Relaxed surfaces of ScInSn2Co2Ni2 (P-4m2)

Miller indices refer to the conventional cell with roughly a = 4.4 Å, c = 6.2 Å. A slab's termination, or an adsorbate's site, needn't be the most stable one. Unless it was free, the lattice is the bulk crystal's, which may come from another functional.

A (100) slab (12 Co, 6 In, 12 Ni, 6 Sc and 12 Sn atoms), relaxed in r2SCAN with the first 16 atoms held:
48
Lattice="4.4028 0 0 0 12.6578 0 0 0 25.9069" pbc="T T F"
Sc 0 0 11.853
Co 2.201 1.594 11.853
Sn 0 3.164 11.853
Ni 2.201 4.74 11.853
Sc 0 6.329 11.853
Co 2.201 7.923 11.853
Sn 0 9.493 11.853
Ni 2.201 11.068 11.853
Sn 2.201 0 14.054
Ni 0 1.589 14.054
In 2.201 3.164 14.054
Co 0 4.735 14.054
Sn 2.201 6.329 14.054
Ni 0 7.918 14.054
In 2.201 9.493 14.054
Co 0 11.064 14.054
Sn 0 3.197 7.201
Sn 0 9.526 7.201
Sc 0 -0.001 7.404
Sc 0 6.328 7.404
Co 2.201 1.704 7.603
Co 2.201 8.033 7.603
Ni 2.201 4.675 7.688
Ni 2.201 11.004 7.688
Sn 2.201 0.013 9.626
Ni 0 1.555 9.647
Co 0 4.75 9.598
Sn 2.201 6.342 9.626
Ni 0 7.883 9.647
Co 0 11.079 9.598
In 2.201 3.162 9.703
In 2.201 9.491 9.703
Co 2.201 1.63 16.236
Ni 2.201 4.755 16.19
Co 2.201 7.959 16.236
Ni 2.201 11.083 16.19
Sc 0 0.01 16.256
Sn 0 3.203 16.341
Sc 0 6.339 16.256
Sn 0 9.531 16.341
Ni 0 1.553 18.289
Ni 0 7.882 18.289
Sn 2.201 0.014 18.426
Sn 2.201 6.343 18.426
Co 0 4.776 18.477
Co 0 11.105 18.477
In 2.201 3.118 18.873
In 2.201 9.447 18.873

A (112) slab (20 Co, 10 In, 20 Ni, 10 Sc and 20 Sn atoms), relaxed in r2SCAN:
80
Lattice="6.2264 0 0 0 17.7565 0 0 0 23.7939" pbc="T T F"
In 3.135 2.312 7.083
In 3.135 11.19 7.083
Sn 0.015 6.696 7.308
Sn 0.015 15.575 7.308
Sn 6.181 2.32 7.372
Sc 3.122 6.719 7.397
Sn 6.181 11.198 7.372
Sc 3.122 15.597 7.397
Co 1.467 0.122 7.529
Co 1.467 9.001 7.529
Ni 4.731 0.083 7.637
Co 1.499 4.452 7.562
Ni 4.731 8.961 7.637
Co 1.499 13.33 7.562
Ni 4.723 4.509 7.684
Ni 4.723 13.388 7.684
Sn 3.098 0.132 9.608
Ni 1.608 6.734 9.643
Co 4.64 6.747 9.616
Sn 3.098 9.01 9.608
Ni 1.608 15.612 9.643
Co 4.64 15.625 9.616
In 0.013 0.064 9.706
Ni 1.532 2.294 9.736
Co 4.695 2.281 9.68
Sc 0.006 4.523 9.705
Sn 3.1 4.471 9.66
In 0.013 8.942 9.706
Ni 1.532 11.172 9.736
Co 4.695 11.16 9.68
Sn 3.1 13.349 9.66
Sc 0.006 13.401 9.705
Co 1.594 0.086 11.872
Ni 4.649 0.104 11.879
Sc 3.108 2.328 11.897
Sn 6.218 2.328 11.897
Co 1.594 4.57 11.922
Ni 4.649 4.553 11.915
Sn 0.004 6.767 11.897
In 3.132 6.767 11.897
Co 1.594 8.965 11.872
Ni 4.649 8.982 11.879
Sc 3.108 11.206 11.897
Sn 6.218 11.206 11.897
Co 1.594 13.448 11.922
Ni 4.649 13.431 11.915
Sn 0.004 15.646 11.897
In 3.132 15.646 11.897
Sc 0.006 0.134 14.089
Sn 3.1 0.185 14.134
Ni 1.532 2.363 14.058
Co 4.695 2.375 14.114
In 0.013 4.593 14.088
Sc 0.006 9.012 14.089
Sn 3.1 9.064 14.134
Ni 1.532 11.241 14.058
Co 4.695 11.253 14.114
In 0.013 13.471 14.088
Sn 3.098 4.524 14.186
Ni 1.608 6.801 14.151
Co 4.64 6.788 14.178
Sn 3.098 13.403 14.186
Ni 1.608 15.679 14.151
Co 4.64 15.666 14.178
Ni 4.723 0.147 16.11
Ni 4.723 9.025 16.11
Co 1.499 0.204 16.232
Ni 4.731 4.573 16.156
Co 1.499 9.083 16.232
Ni 4.731 13.451 16.156
Co 1.467 4.534 16.265
Co 1.467 13.412 16.265
Sn 6.181 2.336 16.422
Sc 3.122 6.816 16.397
Sn 6.181 11.215 16.422
Sc 3.122 15.694 16.397
Sn 0.015 6.838 16.486
Sn 0.015 15.717 16.486
In 3.135 2.345 16.711
In 3.135 11.223 16.711

A (113) slab (24 Co, 12 In, 24 Ni, 12 Sc and 24 Sn atoms, net moment 1.2 μB), relaxed in r2SCAN with the first 36 atoms held:
96
Lattice="6.2264 0 0 0 22.564 0 0 0 25.3786" pbc="T T F"
Sn 0 6.128 10.943
Sc 3.113 6.128 10.943
Sc 0 17.41 10.943
Sn 3.113 17.41 10.943
Co 1.557 8.31 11.389
Ni 4.67 8.308 11.385
Ni 1.557 19.59 11.385
Co 4.67 19.593 11.389
Sn 0 10.48 11.816
In 3.113 10.48 11.816
In 0 21.762 11.816
Sn 3.113 21.762 11.816
Ni 1.557 1.37 12.247
Co 4.67 1.367 12.243
Co 1.557 12.649 12.243
Ni 4.67 12.652 12.247
Sc 0 3.55 12.689
Sn 3.113 3.55 12.689
Sn 0 14.832 12.689
Sc 3.113 14.832 12.689
Ni 1.557 5.73 13.132
Co 4.67 5.733 13.136
Co 1.557 17.015 13.136
Ni 4.67 17.013 13.132
In 0 7.903 13.562
Sn 3.113 7.903 13.562
Sn 0 19.185 13.562
In 3.113 19.185 13.562
Ni 1.557 10.075 13.993
Co 4.67 10.072 13.989
Co 1.557 21.354 13.989
Ni 4.67 21.357 13.993
Sn 0 0.973 14.436
Sc 3.113 0.973 14.436
Sc 0 12.255 14.436
Sn 3.113 12.255 14.436
Sn 3.136 0.293 7.434
Sc 0.012 0.177 7.535
In 3.249 16.312 7.713
In 0.06 4.557 7.914
Co 4.702 2.366 8.032
Ni 1.497 2.289 8.13
Co 1.89 14.139 8.103
Ni 4.421 14.013 8.216
Sn 3.066 4.45 8.26
Sn 6.212 15.794 8.418
In 0.072 12.313 8.606
Co 4.654 6.451 8.845
Co 1.517 17.889 8.886
Ni 1.573 6.51 8.965
Sn 3.128 8.634 9.003
Ni 4.729 17.956 9.003
Sn 0.029 20.034 9.1
Sc 3.126 20.086 9.082
Sc 0.005 8.713 9.155
Co 1.527 22.251 9.639
Co 4.518 10.786 9.71
Ni 4.723 22.235 9.66
Ni 1.677 10.712 9.769
In 3.123 1.829 10.101
Sn 6.212 1.903 10.121
Sn 3.077 13.091 10.114
Co 1.578 3.986 10.524
Co 4.65 15.235 10.52
Ni 4.649 3.992 10.551
Ni 1.572 15.301 10.601
Ni 4.685 3.081 14.778
Ni 1.536 14.39 14.828
Co 1.537 3.148 14.859
Co 4.691 14.396 14.855
Sn 6.19 5.292 15.264
Sn 3.099 16.479 15.258
In 0.01 16.554 15.277
Ni 4.79 7.671 15.61
Co 1.405 7.597 15.668
Ni 1.609 18.712 15.719
Co 4.64 18.696 15.739
Sc 3.119 9.67 16.224
Sc 0.013 20.86 16.297
Sn 3.142 20.913 16.279
Ni 1.616 0.426 16.376
Sn 0.015 9.749 16.376
Ni 4.686 11.872 16.413
Co 4.63 0.494 16.492
Co 1.541 11.932 16.534
In 3.185 6.07 16.773
Sn 3.099 2.589 16.961
Sn 6.179 13.933 17.119
Ni 1.308 4.369 17.162
Ni 4.61 16.094 17.249
Co 5.003 4.244 17.275
Co 1.588 16.016 17.347
In 3.173 13.825 17.465
In 0.136 2.07 17.665
Sc 3.125 18.205 17.844
Sn 0.023 18.09 17.945

A (101) slab (12 Co, 6 In, 12 Ni, 6 Sc and 12 Sn atoms), relaxed in r2SCAN with the first 16 atoms held:
48
Lattice="4.4028 0 0 0 15.4194 0 0 0 24.8432" pbc="T T F"
Sc 0 2.681 11.064
In 2.201 6.536 11.064
Sc 0 10.391 11.064
In 2.201 14.246 11.064
Co 0 0.115 11.961
Co 2.201 3.99 11.975
Co 0 7.825 11.961
Co 2.201 11.7 11.975
Sn 2.201 1.424 12.871
Sn 0 5.279 12.871
Sn 2.201 9.134 12.871
Sn 0 12.988 12.871
Ni 0 2.729 13.779
Ni 2.201 6.572 13.771
Ni 0 10.438 13.779
Ni 2.201 14.282 13.771
In 2.201 1.363 7.252
In 2.201 9.073 7.252
Sc 0 5.215 7.554
Sc 0 12.924 7.554
Co 0 2.684 8.486
Co 2.201 6.491 8.501
Co 0 10.394 8.486
Co 2.201 14.2 8.501
Sn 0 0.142 9.138
Sn 0 7.851 9.138
Sn 2.201 3.904 9.15
Sn 2.201 11.614 9.15
Ni 2.201 1.389 10.217
Ni 0 5.235 10.155
Ni 2.201 9.099 10.217
Ni 0 12.944 10.155
In 2.201 3.999 14.61
In 2.201 11.709 14.61
Sc 0 0.174 14.671
Sc 0 7.884 14.671
Co 2.201 1.519 15.733
Co 0 5.293 15.715
Co 2.201 9.229 15.733
Co 0 13.003 15.715
Sn 2.201 6.638 16.578
Sn 2.201 14.348 16.578
Sn 0 2.744 16.774
Sn 0 10.453 16.774
Ni 0 0.188 16.976
Ni 2.201 4.078 17.026
Ni 0 7.898 16.976
Ni 2.201 11.788 17.026
